Relaxed structures: Pm-3m Ca3SnO(110) on Ibam Ba2ZnBi2(010)

3 cells of Ca3SnO(110) on 2 of Ba2ZnBi2(010), with [1-10] along [001]; the film is strained by +4.3% and +1.3% in the plane and −0.9% along its normal. The learned potential PET-MAD placed the film on the substrate, for up to three pairs of terminations. DFT then relaxed up to 6 Å on each side of the interface, with the rest of the substrate held and the rest of the film rigid, and the same atoms of each slab alone.

The interface (32 Ba, 32 Bi, 63 Ca, 21 O, 21 Sn and 16 Zn atoms), relaxed in r2SCAN+rVV10:
185
Lattice="7.094 0 0 0 14.6077 0 0 0 64" pbc="T T F"
Ba 0.004 1.566 6.632
Ba 3.545 5.75 6.63
Ba 0.004 8.87 6.632
Ba 3.545 13.054 6.63
Bi 3.55 2.147 6.885
Bi 7.093 5.175 6.886
Bi 3.55 9.451 6.885
Bi 7.093 12.478 6.886
Zn 1.774 3.661 8.543
Zn 5.32 3.657 8.54
Zn 1.774 10.964 8.543
Zn 5.32 10.961 8.54
Bi 0.003 2.123 10.138
Bi 3.547 5.183 10.139
Bi 0.003 9.427 10.138
Bi 3.547 12.487 10.139
Ba 3.547 1.513 10.493
Ba 0 5.791 10.493
Ba 3.547 8.817 10.493
Ba 0 13.095 10.493
Ba 0 2.139 13.791
Ba 3.547 5.165 13.791
Ba 0 9.443 13.791
Ba 3.547 12.469 13.791
Bi 3.547 1.528 14.116
Bi 0 5.776 14.116
Bi 3.547 8.831 14.116
Bi 0 13.08 14.116
Zn 1.774 0 15.739
Zn 5.321 0 15.739
Zn 1.774 7.304 15.739
Zn 5.321 7.304 15.739
Bi 0 1.528 17.362
Bi 3.547 5.776 17.362
Bi 0 8.831 17.362
Bi 3.547 13.08 17.362
Ba 3.547 2.139 17.687
Ba 0 5.165 17.687
Ba 3.547 9.443 17.687
Ba 0 12.469 17.687
Ba 0 1.513 20.985
Ba 3.547 5.791 20.985
Ba 0 8.817 20.985
Ba 3.547 13.095 20.985
Bi 3.547 2.124 21.309
Bi 0 5.179 21.309
Bi 3.547 9.428 21.309
Bi 0 12.483 21.309
Zn 1.774 3.652 22.933
Zn 5.321 3.652 22.933
Zn 1.774 10.956 22.933
Zn 5.321 10.956 22.933
Bi 0 2.124 24.556
Bi 3.547 5.179 24.556
Bi 0 9.428 24.556
Bi 3.547 12.483 24.556
Ba 3.547 1.513 24.88
Ba 0 5.791 24.88
Ba 3.547 8.817 24.88
Ba 0 13.095 24.88
Ba 7.071 2.163 28.1
Ba 3.553 5.231 28.21
Ba 7.082 9.443 28.196
Ba 3.552 12.505 28.193
Bi 3.53 1.521 28.482
Bi 0.008 5.747 28.49
Bi 3.537 8.825 28.455
Bi 7.088 13.037 28.592
Zn 1.72 0.025 30.064
Zn 5.359 0.027 30.145
Zn 1.68 7.326 30.145
Zn 5.414 7.315 30.158
Bi 7.035 1.699 31.595
Bi 3.588 5.846 31.849
Ba 3.475 9.522 31.788
Ba 3.354 2.237 31.864
Bi 7.059 8.844 31.863
Bi 3.649 13.252 31.939
Ba 0.112 5.186 32.156
Ba 0.27 12.789 32.414
Ca 5.182 7.226 34.482
Ca 5.701 2.063 34.559
Ca 4.942 11.959 34.653
O 3.611 2.199 35.691
Ca 3.252 4.606 35.667
Sn 6.747 4.7 35.827
Ca 3.101 14.479 35.767
O 3.419 7.136 35.976
Sn 6.597 9.618 35.956
Sn 6.727 14.253 35.98
Ca 3.112 9.518 36.088
O 3.309 11.957 36.081
Ca 1.394 7.023 37.292
Ca 1.303 2.251 37.407
Ca 1.347 11.994 37.389
Ca 4.883 2.215 37.632
Ca 4.918 7.051 37.678
Ca 4.878 12.022 37.763
O 6.736 2.236 39.233
Sn 3.149 4.637 39.191
Ca 6.765 4.664 39.242
Ca 6.766 9.52 39.248
Sn 3.141 14.441 39.235
O 6.716 7.078 39.276
Sn 3.131 9.514 39.288
O 6.712 11.967 39.326
Ca 6.778 14.401 39.266
Ca 1.41 2.225 40.922
Ca 4.957 2.225 40.922
Ca 1.41 7.094 40.922
Ca 4.957 7.094 40.922
Ca 1.41 11.963 40.922
Ca 4.957 11.963 40.922
O 3.184 2.225 42.607
Ca 3.184 4.659 42.607
Sn 6.731 4.659 42.607
O 3.184 7.094 42.607
Ca 3.184 9.529 42.607
Sn 6.731 9.529 42.607
O 3.184 11.963 42.607
Ca 3.184 14.398 42.607
Sn 6.731 14.398 42.607
Ca 1.41 2.225 44.293
Ca 4.957 2.225 44.293
Ca 1.41 7.094 44.293
Ca 4.957 7.094 44.293
Ca 1.41 11.963 44.293
Ca 4.957 11.963 44.293
O 6.731 2.225 45.978
Sn 3.184 4.659 45.978
Ca 6.731 4.659 45.978
O 6.731 7.094 45.978
Sn 3.184 9.529 45.978
Ca 6.731 9.529 45.978
O 6.731 11.963 45.978
Sn 3.184 14.398 45.978
Ca 6.731 14.398 45.978
Ca 1.41 2.225 47.664
Ca 4.957 2.225 47.664
Ca 1.41 7.094 47.664
Ca 4.957 7.094 47.664
Ca 1.41 11.963 47.664
Ca 4.957 11.963 47.664
O 3.184 2.225 49.349
Ca 3.184 4.659 49.349
Sn 6.731 4.659 49.349
O 3.184 7.094 49.349
Ca 3.184 9.529 49.349
Sn 6.731 9.529 49.349
O 3.184 11.963 49.349
Ca 3.184 14.398 49.349
Sn 6.731 14.398 49.349
Ca 1.41 2.225 51.035
Ca 4.957 2.225 51.035
Ca 1.41 7.094 51.035
Ca 4.957 7.094 51.035
Ca 1.41 11.963 51.035
Ca 4.957 11.963 51.035
O 6.724 2.224 52.667
Sn 3.123 4.66 52.686
Ca 6.781 4.66 52.703
O 6.724 7.094 52.667
Sn 3.123 9.529 52.686
Ca 6.781 9.53 52.703
O 6.724 11.963 52.667
Sn 3.123 14.399 52.686
Ca 6.781 14.399 52.703
Ca 4.88 2.226 54.239
Ca 4.88 7.095 54.239
Ca 4.88 11.964 54.239
Ca 1.307 2.226 54.636
Ca 1.307 7.095 54.636
Ca 1.307 11.964 54.636
Sn 6.648 4.662 56.02
Sn 6.648 9.531 56.02
Sn 6.648 14.401 56.02
O 3.433 2.227 56.053
Ca 3.154 4.661 56.055
O 3.433 7.096 56.053
Ca 3.154 9.53 56.055
O 3.433 11.965 56.053
Ca 3.154 14.399 56.055
Ca 5.305 2.229 57.391
Ca 5.305 7.098 57.391
Ca 5.305 11.968 57.391

The strained slab of Pm-3m Ca3SnO(110) alone (63 Ca, 21 O and 21 Sn atoms), relaxed in r2SCAN+rVV10:
105
Lattice="7.094 0 0 0 14.6077 0 0 0 35.84" pbc="T T F"
Ca 5.31 2.229 6.511
Ca 5.31 7.099 6.511
Ca 5.316 11.969 6.51
O 3.461 2.231 7.854
Ca 3.179 4.662 7.868
Sn 6.667 4.664 7.872
O 3.461 7.1 7.854
Ca 3.178 9.537 7.867
Sn 6.668 9.533 7.873
O 3.465 11.97 7.852
Ca 3.177 14.396 7.866
Sn 6.668 14.403 7.873
Ca 1.347 2.228 9.265
Ca 1.344 7.099 9.264
Ca 1.339 11.968 9.275
Ca 4.895 2.228 9.657
Ca 4.893 7.099 9.657
Ca 4.894 11.968 9.657
O 6.726 2.229 11.218
Sn 3.132 4.664 11.179
Ca 6.782 4.664 11.199
O 6.727 7.099 11.217
Sn 3.132 9.534 11.179
Ca 6.783 9.531 11.2
O 6.729 11.968 11.215
Sn 3.132 14.402 11.179
Ca 6.782 14.404 11.201
Ca 1.42 2.229 12.864
Ca 4.967 2.229 12.864
Ca 1.42 7.098 12.864
Ca 4.967 7.098 12.864
Ca 1.42 11.967 12.864
Ca 4.967 11.967 12.864
O 3.194 2.229 14.549
Ca 3.194 4.664 14.549
Sn 6.741 4.664 14.549
O 3.194 7.098 14.549
Ca 3.194 9.533 14.549
Sn 6.741 9.533 14.549
O 3.194 11.967 14.549
Ca 3.194 14.402 14.549
Sn 6.741 14.402 14.549
Ca 1.42 2.229 16.235
Ca 4.967 2.229 16.235
Ca 1.42 7.098 16.235
Ca 4.967 7.098 16.235
Ca 1.42 11.967 16.235
Ca 4.967 11.967 16.235
O 6.741 2.229 17.92
Sn 3.194 4.664 17.92
Ca 6.741 4.664 17.92
O 6.741 7.098 17.92
Sn 3.194 9.533 17.92
Ca 6.741 9.533 17.92
O 6.741 11.967 17.92
Sn 3.194 14.402 17.92
Ca 6.741 14.402 17.92
Ca 1.42 2.229 19.606
Ca 4.967 2.229 19.606
Ca 1.42 7.098 19.606
Ca 4.967 7.098 19.606
Ca 1.42 11.967 19.606
Ca 4.967 11.967 19.606
O 3.194 2.229 21.291
Ca 3.194 4.664 21.291
Sn 6.741 4.664 21.291
O 3.194 7.098 21.291
Ca 3.194 9.533 21.291
Sn 6.741 9.533 21.291
O 3.194 11.967 21.291
Ca 3.194 14.402 21.291
Sn 6.741 14.402 21.291
Ca 1.42 2.229 22.977
Ca 4.967 2.229 22.977
Ca 1.42 7.098 22.977
Ca 4.967 7.098 22.977
Ca 1.42 11.967 22.977
Ca 4.967 11.967 22.977
O 6.733 2.229 24.61
Sn 3.133 4.664 24.628
Ca 6.791 4.665 24.645
O 6.733 7.098 24.61
Sn 3.133 9.534 24.628
Ca 6.791 9.534 24.645
O 6.733 11.967 24.61
Sn 3.133 14.403 24.628
Ca 6.791 14.403 24.645
Ca 4.89 2.23 26.181
Ca 4.89 7.099 26.181
Ca 4.89 11.969 26.181
Ca 1.317 2.23 26.578
Ca 1.317 7.099 26.578
Ca 1.317 11.968 26.578
O 3.442 2.231 27.995
Ca 3.164 4.665 27.997
Sn 6.658 4.667 27.962
O 3.442 7.1 27.995
Ca 3.164 9.534 27.997
Sn 6.658 9.536 27.962
O 3.442 11.97 27.995
Ca 3.164 14.403 27.997
Sn 6.658 14.405 27.962
Ca 5.314 2.233 29.333
Ca 5.314 7.103 29.333
Ca 5.314 11.972 29.333
